Relaxed structures: Pm-3m ScPt3(111) on P63/mmc Ru(10-11)

2 cells of ScPt3(111) on 4 of Ru(10-11), with [10-1] along [1-210]; the film is strained by +0.0% and −3.9% in the plane and +1.7% along its normal. The learned potential PET-MAD placed the film on the substrate, for up to three pairs of terminations. DFT then relaxed up to 6 Å on each side of the interface, with the rest of the substrate held and the rest of the film rigid, and the same atoms of each slab alone.

The interface (36 Pt, 48 Ru and 12 Sc atoms), relaxed in r2SCAN+rVV10:
96
Lattice="-5.3983 0 0 0 -9.7305 0 0 0 38.4" pbc="T T F"
Ru -2.7 -5.038 7.071
Ru -0.001 -5.038 7.071
Ru -4.05 -0.173 7.071
Ru -1.351 -0.173 7.071
Ru -4.049 -7.259 7.355
Ru -1.35 -7.259 7.355
Ru -2.699 -2.393 7.355
Ru 0 -2.393 7.355
Ru -2.701 -8.813 9.027
Ru -0.002 -8.813 9.027
Ru -4.051 -3.947 9.027
Ru -1.352 -3.947 9.027
Ru -2.7 -6.187 9.331
Ru 0 -6.187 9.331
Ru -4.049 -1.321 9.331
Ru -1.35 -1.321 9.331
Ru -4.049 -7.674 11.081
Ru -1.35 -7.674 11.081
Ru -2.7 -2.808 11.081
Ru -0.001 -2.808 11.081
Ru -4.049 -5.054 11.417
Ru -1.35 -5.054 11.417
Ru -2.7 -0.189 11.417
Ru 0 -0.189 11.417
Ru -2.7 -6.55 13.122
Ru 0 -6.55 13.122
Ru -4.049 -1.674 13.106
Ru -1.35 -1.674 13.113
Ru -2.698 -3.924 13.437
Ru -0.002 -3.924 13.437
Ru -4.049 -8.771 13.456
Ru -1.35 -8.784 13.463
Ru -4.049 -5.387 15.149
Ru -1.35 -5.387 15.157
Ru -2.687 -0.503 15.174
Ru -0.014 -0.503 15.174
Ru -4.049 -2.778 15.492
Ru -1.35 -2.794 15.499
Ru -5.393 -7.663 15.566
Ru -2.706 -7.663 15.566
Ru -2.688 -4.279 17.17
Ru -0.012 -4.279 17.17
Ru -4.049 -9.202 17.259
Ru -1.35 -9.161 17.253
Ru -2.68 -1.703 17.418
Ru -0.02 -1.703 17.419
Ru -4.049 -6.468 17.451
Ru -1.35 -6.465 17.553
Pt -4.049 -2.965 19.442
Pt -5.385 -5.401 19.637
Pt -2.712 -5.401 19.637
Pt -1.349 -7.841 19.734
Sc -1.349 -2.963 19.656
Pt -2.689 -0.469 19.666
Pt -0.01 -0.469 19.666
Sc -4.048 -7.843 19.791
Pt -5.395 -3.781 21.945
Pt -2.702 -3.781 21.945
Pt -2.696 -8.664 22.034
Pt -0.003 -8.664 22.034
Pt -4.048 -6.21 22.006
Sc -1.349 -6.207 22.015
Sc -4.048 -1.371 21.963
Pt -1.349 -1.363 21.982
Pt -4.048 -9.485 24.315
Sc -1.349 -9.485 24.315
Pt -2.699 -7.052 24.315
Pt 0 -7.052 24.315
Sc -4.048 -4.62 24.315
Pt -1.349 -4.62 24.315
Pt -2.699 -2.187 24.315
Pt 0 -2.187 24.315
Sc -4.048 -7.863 26.648
Pt -1.349 -7.863 26.648
Pt -2.699 -5.431 26.648
Pt 0 -5.431 26.648
Pt -4.048 -2.998 26.648
Sc -1.349 -2.998 26.648
Pt -2.699 -0.565 26.648
Pt 0 -0.565 26.648
Pt -2.699 -8.698 28.951
Pt 0 -8.698 28.952
Pt -4.049 -6.257 28.951
Sc -1.349 -6.267 28.995
Pt -2.699 -3.832 28.952
Pt 0 -3.833 28.951
Sc -4.048 -1.401 28.995
Pt -1.35 -1.391 28.951
Pt -4.051 -9.564 31.269
Sc -1.352 -9.529 31.321
Pt -2.685 -7.088 31.263
Pt -0.016 -7.088 31.263
Sc -4.051 -4.664 31.321
Pt -1.352 -4.698 31.269
Pt -5.384 -2.222 31.263
Pt -2.715 -2.223 31.263

The strained slab of Pm-3m ScPt3(111) alone (36 Pt and 12 Sc atoms), relaxed in r2SCAN+rVV10:
48
Lattice="-5.3983 0 0 0 -9.7305 0 0 0 25.6" pbc="T T F"
Sc -4.047 -7.797 6.941
Sc -1.348 -2.932 6.941
Pt -1.348 -7.766 7.029
Pt -2.684 -5.368 7.023
Pt -0.011 -5.368 7.023
Pt -4.047 -2.901 7.029
Pt -5.384 -0.503 7.023
Pt -2.711 -0.503 7.024
Pt -5.396 -8.649 9.33
Pt -2.697 -8.649 9.331
Pt -4.047 -6.226 9.334
Sc -1.348 -6.211 9.275
Pt -5.397 -3.784 9.331
Pt -2.697 -3.784 9.33
Pt -1.348 -1.361 9.334
Sc -4.047 -1.346 9.275
Pt -4.047 -9.494 11.636
Sc -1.347 -9.494 11.636
Pt -5.396 -7.062 11.636
Pt -2.697 -7.062 11.636
Sc -4.047 -4.629 11.636
Pt -1.347 -4.629 11.636
Pt -5.396 -2.196 11.636
Pt -2.697 -2.196 11.636
Sc -4.047 -7.873 13.969
Pt -1.347 -7.873 13.969
Pt -5.396 -5.44 13.969
Pt -2.697 -5.44 13.969
Pt -4.047 -3.007 13.969
Sc -1.347 -3.007 13.969
Pt -5.396 -0.575 13.969
Pt -2.697 -0.575 13.969
Pt -5.397 -8.707 16.273
Pt -2.698 -8.707 16.272
Pt -4.048 -6.266 16.272
Sc -1.348 -6.276 16.315
Pt -5.397 -3.842 16.272
Pt -2.698 -3.842 16.273
Sc -4.047 -1.411 16.315
Pt -1.349 -1.401 16.272
Pt -4.049 -9.573 18.59
Sc -1.351 -9.538 18.642
Pt -2.683 -7.097 18.583
Pt -0.014 -7.098 18.584
Sc -4.05 -4.673 18.642
Pt -1.35 -4.708 18.59
Pt -5.383 -2.232 18.583
Pt -2.713 -2.232 18.584
